Relaxed structures from a DFT study of Ta on Cu's site in Cu (Fm-3m)

They can include metastable forms and reference structures, such as a clean host or a free molecule. Learned potentials proposed many of the starting structures, and made any amorphous part.

A periodic cell (Cu215Ta), relaxed in r2SCAN:
216
Lattice="0 10.7276 10.7276 10.7276 0 10.7276 10.7276 10.7276 0" pbc="T T T"
Ta 0 0 0
Cu 1.831 1.831 0
Cu 3.596 3.596 0
Cu 5.364 5.364 0
Cu 7.132 7.132 0
Cu 8.896 8.896 0
Cu 1.831 0 1.831
Cu 0 1.831 1.831
Cu 3.591 1.799 1.799
Cu 1.799 3.591 1.799
Cu 5.368 3.579 1.79
Cu 3.579 5.368 1.79
Cu 7.149 5.36 1.79
Cu 5.36 7.149 1.79
Cu 8.929 7.137 1.799
Cu 7.137 8.929 1.799
Cu 10.728 8.896 1.831
Cu 8.896 10.728 1.831
Cu 3.596 0 3.596
Cu 1.799 1.799 3.591
Cu 5.368 1.79 3.579
Cu 0 3.596 3.596
Cu 3.582 3.582 3.582
Cu 7.152 3.576 3.576
Cu 1.79 5.368 3.579
Cu 5.364 5.364 3.578
Cu 8.937 5.36 3.579
Cu 7.146 7.146 3.582
Cu 10.728 7.132 3.596
Cu 3.576 7.152 3.576
Cu 5.36 8.937 3.579
Cu 8.929 8.929 3.591
Cu 7.132 10.728 3.596
Cu 10.728 10.728 3.572
Cu 5.364 0 5.364
Cu 3.579 1.79 5.368
Cu 7.149 1.79 5.36
Cu 1.79 3.579 5.368
Cu 5.364 3.578 5.364
Cu 8.937 3.579 5.36
Cu 0 5.364 5.364
Cu 3.578 5.364 5.364
Cu 7.15 5.364 5.364
Cu 10.728 5.364 5.364
Cu 1.79 7.149 5.36
Cu 5.364 7.15 5.364
Cu 8.937 7.149 5.368
Cu 12.518 7.149 5.368
Cu 3.579 8.937 5.36
Cu 7.149 8.937 5.368
Cu 10.728 8.94 5.363
Cu 14.306 8.937 5.368
Cu 5.364 10.728 5.364
Cu 8.94 10.728 5.363
Cu 12.515 10.728 5.363
Cu 7.149 12.518 5.368
Cu 10.728 12.515 5.363
Cu 8.937 14.306 5.368
Cu 7.132 0 7.132
Cu 5.36 1.79 7.149
Cu 8.929 1.799 7.137
Cu 7.146 3.582 7.146
Cu 10.728 3.596 7.132
Cu 1.79 5.36 7.149
Cu 5.364 5.364 7.15
Cu 8.937 5.368 7.149
Cu 12.518 5.368 7.149
Cu 0 7.132 7.132
Cu 3.582 7.146 7.146
Cu 1.799 8.929 7.137
Cu 5.368 8.937 7.149
Cu 16.087 8.937 7.149
Cu 3.596 10.728 7.132
Cu 10.728 10.728 7.149
Cu 5.368 12.518 7.149
Cu 8.937 16.087 7.149
Cu 3.576 3.576 7.152
Cu 7.152 7.152 7.152
Cu 10.728 7.153 7.153
Cu 14.303 7.152 7.152
Cu 8.941 8.941 7.153
Cu 12.515 8.941 7.153
Cu 7.153 10.728 7.153
Cu 14.303 10.728 7.153
Cu 8.941 12.515 7.153
Cu 12.515 12.515 7.153
Cu 7.152 14.303 7.152
Cu 10.728 14.303 7.153
Cu 8.896 0 8.896
Cu 7.137 1.799 8.929
Cu 10.728 1.831 8.896
Cu 5.36 3.579 8.937
Cu 8.929 3.591 8.929
Cu 3.579 5.36 8.937
Cu 7.149 5.368 8.937
Cu 10.728 5.363 8.94
Cu 14.306 5.368 8.937
Cu 1.799 7.137 8.929
Cu 5.368 7.149 8.937
Cu 16.087 7.149 8.937
Cu 8.941 7.153 8.941
Cu 12.515 7.153 8.941
Cu 0 8.896 8.896
Cu 3.591 8.929 8.929
Cu 7.153 8.941 8.941
Cu 10.728 8.94 8.94
Cu 14.302 8.941 8.941
Cu 1.831 10.728 8.896
Cu 5.363 10.728 8.94
Cu 8.94 10.728 8.94
Cu 12.515 10.728 8.94
Cu 16.092 10.728 8.94
Cu 7.153 12.515 8.941
Cu 10.728 12.515 8.94
Cu 14.302 12.515 8.941
Cu 5.368 14.306 8.937
Cu 8.941 14.302 8.941
Cu 12.515 14.302 8.941
Cu 7.149 16.087 8.937
Cu 10.728 16.092 8.94
Cu 8.896 1.831 10.728
Cu 7.132 3.596 10.728
Cu 10.728 3.572 10.728
Cu 5.364 5.364 10.728
Cu 8.94 5.363 10.728
Cu 12.515 5.363 10.728
Cu 3.596 7.132 10.728
Cu 10.728 7.149 10.728
Cu 7.153 7.153 10.728
Cu 14.303 7.153 10.728
Cu 1.831 8.896 10.728
Cu 5.363 8.94 10.728
Cu 8.94 8.94 10.728
Cu 12.515 8.94 10.728
Cu 16.092 8.94 10.728
Cu 3.572 10.728 10.728
Cu 7.149 10.728 10.728
Cu 10.728 10.728 10.728
Cu 14.306 10.728 10.728
Cu 17.883 10.728 10.728
Cu 5.363 12.515 10.728
Cu 8.94 12.515 10.728
Cu 12.515 12.515 10.728
Cu 16.092 12.515 10.728
Cu 7.153 14.303 10.728
Cu 10.728 14.306 10.728
Cu 14.303 14.303 10.728
Cu 8.94 16.092 10.728
Cu 12.515 16.092 10.728
Cu 10.728 17.883 10.728
Cu 7.149 5.368 12.518
Cu 10.728 5.363 12.515
Cu 5.368 7.149 12.518
Cu 8.941 7.153 12.515
Cu 12.515 7.153 12.515
Cu 7.153 8.941 12.515
Cu 10.728 8.94 12.515
Cu 14.302 8.941 12.515
Cu 5.363 10.728 12.515
Cu 8.94 10.728 12.515
Cu 12.515 10.728 12.515
Cu 16.092 10.728 12.515
Cu 7.153 12.515 12.515
Cu 10.728 12.515 12.515
Cu 14.302 12.515 12.515
Cu 17.864 12.526 12.526
Cu 8.941 14.302 12.515
Cu 12.515 14.302 12.515
Cu 16.087 14.306 12.518
Cu 19.657 14.318 12.526
Cu 10.728 16.092 12.515
Cu 14.306 16.087 12.518
Cu 12.526 17.864 12.526
Cu 14.318 19.657 12.526
Cu 8.937 5.368 14.306
Cu 7.152 7.152 14.303
Cu 10.728 7.153 14.303
Cu 5.368 8.937 14.306
Cu 8.941 8.941 14.302
Cu 12.515 8.941 14.302
Cu 7.153 10.728 14.303
Cu 10.728 10.728 14.306
Cu 14.303 10.728 14.303
Cu 8.941 12.515 14.302
Cu 12.515 12.515 14.302
Cu 16.087 12.518 14.306
Cu 19.657 12.526 14.318
Cu 10.728 14.303 14.303
Cu 14.303 14.303 14.303
Cu 17.874 14.309 14.309
Cu 12.518 16.087 14.306
Cu 16.091 16.091 14.306
Cu 14.309 17.874 14.309
Cu 12.526 19.657 14.318
Cu 8.937 7.149 16.087
Cu 7.149 8.937 16.087
Cu 10.728 8.94 16.092
Cu 8.94 10.728 16.092
Cu 12.515 10.728 16.092
Cu 10.728 12.515 16.092
Cu 14.306 12.518 16.087
Cu 12.518 14.306 16.087
Cu 16.091 14.306 16.091
Cu 14.306 16.091 16.091
Cu 17.877 16.091 16.091
Cu 16.091 17.877 16.091
Cu 10.728 10.728 17.883
Cu 12.526 12.526 17.864
Cu 14.309 14.309 17.874
Cu 16.091 16.091 17.877
Cu 17.874 17.874 17.874
Cu 19.657 19.657 17.864
Cu 14.318 12.526 19.657
Cu 12.526 14.318 19.657
Cu 19.657 17.864 19.657
Cu 17.864 19.657 19.657
